Relaxed structures from a DFT study of gaseous HfCl2(NH3); name: amminedichlorohafnium

They can include metastable forms and fragments. An ion may have rearranged or come apart. Learned potentials proposed many of the starting structures.

The neutral form of HfCl2(NH3) (2 Cl, 3 H, 1 Hf and 1 N atoms, singlet), relaxed in ωB97X-D3(BJ):
7
pbc="F F F"
Hf -1.052 -0.432 0.792
Cl -2.876 -0.265 2.225
Cl -0.015 -2.329 -0.193
N 0.778 0.672 -0.55
H 0.847 1.683 -0.516
H 0.654 0.391 -1.521
H 1.665 0.28 -0.236

The cation of HfCl2(NH3) (2 Cl, 3 H, 1 Hf and 1 N atoms, charge +1, doublet), relaxed in ωB97X-D3(BJ):
7
pbc="F F F"
Hf -0.625 -0.938 0.378
Cl -2.434 -0.594 1.723
Cl 0.089 -3.012 -0.243
N 0.585 0.9 -0.366
H 0.318 1.776 0.089
H 0.475 1.066 -1.37
H 1.592 0.803 -0.211

The anion of HfCl2(NH3) (2 Cl, 3 H, 1 Hf and 1 N atoms, charge -1, doublet), relaxed in ωB97X-D3(BJ):
7
pbc="F F F"
Hf -0.951 -0.387 0.967
Cl -2.643 -0.211 2.654
Cl 0.216 -2.298 -0.11
N 0.679 0.638 -0.71
H 0.625 1.648 -0.721
H 0.457 0.267 -1.631
H 1.617 0.343 -0.45
